Relaxed structures from a DFT study of the reaction O-Hf(C5H5)(NMe2)2* + H2O + H2O → O-Hf(C5H5)(NMe2)(OH)* + HNMe2 + H2O (co-reactant's ligand exchange; following O-H* + HfCp(NMe2)3 → O-Hf(C5H5)(NMe2)2* + HNMe2; the grafted Hf is bonded to one O of the surface) on α-cristobalite SiO2(101) with 4.9 single silanols per nm²

They can include metastable forms and reference structures, such as a clean host or a free molecule. Learned potentials proposed many of the starting structures, and made any amorphous part.

A slab (C7H27HfNO65Si32), relaxed in r2SCAN+rVV10 with the first 40 atoms held:
133
Lattice="12.8567 0 0 -2.0524 12.6918 0 0 0 27.5" pbc="T T F"
H 7.08 2.814 6
H 3.353 5.987 6
H -0.375 9.16 6
H 8.755 12.333 6
H 1.73 0.184 6.474
H 10.859 3.357 6.474
H 7.132 6.53 6.474
H 3.405 9.703 6.474
O 5.86 1.102 7.332
O 2.133 4.275 7.332
O 11.262 7.448 7.332
O 7.535 10.621 7.332
Si 6.589 2.542 7.355
Si 2.862 5.715 7.355
Si -0.866 8.888 7.355
Si 8.264 12.061 7.355
Si 2.254 0.294 7.843
O 9.266 0.518 7.774
Si 11.383 3.467 7.843
O 5.539 3.691 7.774
Si 7.656 6.64 7.843
O 1.812 6.864 7.774
Si 3.929 9.813 7.843
O 10.942 10.037 7.774
O 0 2.816 7.898
O 9.129 5.989 7.898
O 5.402 9.162 7.898
O 1.675 12.335 7.898
Si 5.232 0.017 8.345
O 2.383 1.84 8.29
Si 1.505 3.19 8.345
O 11.512 5.013 8.29
Si 10.634 6.363 8.345
O 7.785 8.186 8.29
Si 6.907 9.536 8.345
O 4.058 11.358 8.29
O 7.806 2.577 8.414
O 4.078 5.75 8.414
O 0.351 8.923 8.414
O 9.48 12.096 8.414
Si 9.104 1.72 8.85
Si 10.773 11.236 8.845
O 10.409 2.672 8.865
Si 5.379 4.893 8.854
O 6.682 5.849 8.863
Si 1.649 8.066 8.853
O 2.954 9.018 8.865
O -0.775 12.186 8.868
O 5.232 0.64 9.845
O 1.534 3.816 9.827
O 10.69 7.007 9.822
O 6.97 10.169 9.824
O 8.888 1.153 10.344
O 10.513 10.638 10.323
O 5.206 4.333 10.359
O 1.456 7.502 10.358
O 9.316 5.27 11.214
O 5.537 8.466 11.21
Si 4.637 0.371 11.327
O 0.155 2.138 11.306
Si 0.935 3.555 11.299
Si 10.051 6.71 11.266
Si 6.315 9.886 11.262
O 1.794 11.647 11.275
O -0.101 4.75 11.644
O 8.995 7.879 11.623
O 5.29 11.077 11.605
O 3.631 1.553 11.772
Si 11.07 10.801 11.828
Si 9.44 1.311 11.857
Si 5.721 4.52 11.885
Si 1.96 7.688 11.885
O -0.319 10.139 11.925
O 10.914 0.673 11.977
O 7.207 3.92 12.081
O 3.44 7.078 12.083
O -1.637 12.352 12.243
O 9.57 2.865 12.289
O 5.828 6.084 12.295
Si 4.98 7.453 12.35
O 2.062 9.239 12.323
Si 1.179 10.598 12.342
O 5.832 0.345 12.419
Si 12.442 1.046 12.362
O 2.129 3.618 12.375
Si 8.755 4.255 12.354
O 11.209 6.751 12.397
O 7.474 9.881 12.394
O 8.422 0.52 12.831
Si -0.331 5.885 12.769
Si 8.79 9.016 12.755
O 10.066 10.012 12.836
Si 5.115 12.193 12.768
Si 3.417 2.75 12.854
O 4.712 3.727 12.852
O 0.939 6.886 12.856
O 8.959 4.974 13.81
O 5.139 8.184 13.807
O 1.191 11.266 13.802
O 12.586 1.66 13.853
H 9.856 4.916 14.168
O -0.685 5.2 14.205
H 8.709 7.361 14.246
H 6.031 8.18 14.176
O 8.502 8.302 14.194
H 4.857 10.493 14.169
O 4.981 11.449 14.206
O 3.08 2.272 14.341
H -0.232 4.378 14.422
H 0.144 1.053 14.497
H 3.332 1.465 14.841
H 1.512 8.524 15.025
H -1.149 8.666 15.317
O -1.382 12.237 15.401
H 10.618 11.815 15.489
Hf 0.413 11.446 15.584
H 3.328 12.36 15.611
C 0.99 9.009 15.836
C -0.413 9.085 15.989
H 5.359 1.357 16.123
N 3.508 0.354 16.309
C 4.966 0.356 16.349
C 1.588 9.711 16.908
H 3.269 2.289 17.113
H 2.648 9.85 17.063
C -0.683 9.824 17.168
H 5.341 0.069 17.342
H 1.85 1.247 17.251
C 2.94 1.26 17.3
H 11.195 10.06 17.558
C 0.551 10.212 17.739
H 3.249 0.986 18.319
H 0.684 10.793 18.639

A slab (C7H27HfNO65Si32), relaxed in r2SCAN+rVV10 with the first 40 atoms held:
133
Lattice="12.8567 0 0 -2.0524 12.6918 0 0 0 27.5" pbc="T T F"
H 7.08 2.814 6
H 3.353 5.987 6
H -0.375 9.16 6
H 8.755 12.333 6
H 1.73 0.184 6.474
H 10.859 3.357 6.474
H 7.132 6.53 6.474
H 3.405 9.703 6.474
O 5.86 1.102 7.332
O 2.133 4.275 7.332
O 11.262 7.448 7.332
O 7.535 10.621 7.332
Si 6.589 2.542 7.355
Si 2.862 5.715 7.355
Si -0.866 8.888 7.355
Si 8.264 12.061 7.355
Si 2.254 0.294 7.843
O 9.266 0.518 7.774
Si 11.383 3.467 7.843
O 5.539 3.691 7.774
Si 7.656 6.64 7.843
O 1.812 6.864 7.774
Si 3.929 9.813 7.843
O 10.942 10.037 7.774
O 0 2.816 7.898
O 9.129 5.989 7.898
O 5.402 9.162 7.898
O 1.675 12.335 7.898
Si 5.232 0.017 8.345
O 2.383 1.84 8.29
Si 1.505 3.19 8.345
O 11.512 5.013 8.29
Si 10.634 6.363 8.345
O 7.785 8.186 8.29
Si 6.907 9.536 8.345
O 4.058 11.358 8.29
O 7.806 2.577 8.414
O 4.078 5.75 8.414
O 0.351 8.923 8.414
O 9.48 12.096 8.414
Si 10.775 11.237 8.85
Si 9.108 1.72 8.853
O 10.408 2.678 8.864
Si 5.377 4.891 8.859
O 6.681 5.846 8.864
Si 1.649 8.065 8.852
O 2.954 9.018 8.865
O -0.775 12.188 8.866
O 5.24 0.647 9.838
O 1.516 3.852 9.808
O 10.671 7.005 9.823
O 6.953 10.167 9.824
O 10.531 10.661 10.338
O 8.943 1.153 10.357
O 5.187 4.338 10.369
O 1.448 7.495 10.352
O 0.136 2.142 11.248
O 9.218 5.326 11.219
O 5.496 8.49 11.229
O 1.758 11.672 11.248
Si 4.607 0.392 11.306
Si 0.881 3.581 11.258
Si 9.999 6.744 11.258
Si 6.28 9.909 11.259
O -0.168 4.763 11.609
O 8.973 7.943 11.595
O 5.261 11.116 11.578
O 3.605 1.596 11.699
Si 9.424 1.359 11.892
Si 5.663 4.527 11.909
Si 1.923 7.697 11.886
Si 11.056 10.838 11.858
O -0.335 10.186 11.999
O 10.902 0.767 12.147
O 7.145 3.932 12.135
O 3.4 7.091 12.116
O 9.521 2.924 12.284
O 2.07 3.653 12.338
O 5.771 6.092 12.312
O 2.037 9.253 12.297
O -1.658 12.395 12.262
O 5.787 0.369 12.417
Si 12.46 1.107 12.386
Si 8.691 4.303 12.369
O 11.15 6.759 12.396
Si 4.941 7.472 12.367
O 7.433 9.923 12.395
Si 1.183 10.63 12.351
Si -0.385 5.893 12.746
Si 8.753 9.059 12.748
Si 5.078 12.223 12.75
O 8.372 0.565 12.826
Si 3.339 2.758 12.807
O 0.883 6.895 12.837
O 10.025 10.057 12.841
O 4.642 3.728 12.873
O -0.149 1.778 13.849
O 8.916 5.019 13.822
O 5.114 8.206 13.822
O 1.309 11.309 13.794
H 4.863 10.503 14.14
H 0.775 1.774 14.154
O 2.856 2.177 14.223
H 9.82 4.971 14.163
O -0.726 5.185 14.176
H 8.694 7.396 14.24
H 6.01 8.198 14.185
O 8.43 8.321 14.165
O 4.948 11.464 14.182
H -0.342 4.316 14.337
H 3.306 1.528 14.858
H 2.776 8.977 15.065
H 5.731 0.268 15.398
Hf 0.947 11.504 15.703
H 5.448 1.96 15.843
H 0.26 8.417 15.805
H -1.85 11.77 15.802
O -0.911 11.942 15.803
C 2.272 9.365 15.938
C 5.249 0.918 16.128
N 3.813 0.663 16.178
C 0.941 9.077 16.325
H 3.798 10.714 16.83
C 2.811 10.278 16.87
H 3.34 2.549 17.004
H 5.723 0.745 17.104
H 2.101 1.305 17.228
C 3.177 1.484 17.208
C 0.663 9.804 17.51
C 1.816 10.551 17.844
H -0.273 9.805 18.047
H 3.587 1.268 18.204
H 1.921 11.218 18.688
